Relaxed crystal structures

ZrTi6Sn4 (R-3m), relaxed in r2SCAN+rVV10:
{"group": "R-3m", "cell": {"a": 5.714, "c": 22.522}, "sites": [["Zr", "3a", 0, 0, 0], ["Ti", "18h", 0.1622, 0.8378, 0.4392], ["Sn", "6c", 0, 0, 0.1261], ["Sn", "6c", 0, 0, 0.332]]}

ZrTi6Sn4 (P63/mmc), relaxed in r2SCAN+rVV10:
{"group": "P6_3/mmc", "cell": {"a": 9.256, "c": 5.743}, "sites": [["Zr", "2a", 0, 0, 0], ["Ti", "6g", 0.5, 0, 0], ["Ti", "6h", 0.1627, 0.3254, 0.25], ["Sn", "2c", "1/3", "2/3", 0.25], ["Sn", "6h", 0.8147, 0.6294, 0.25]]}
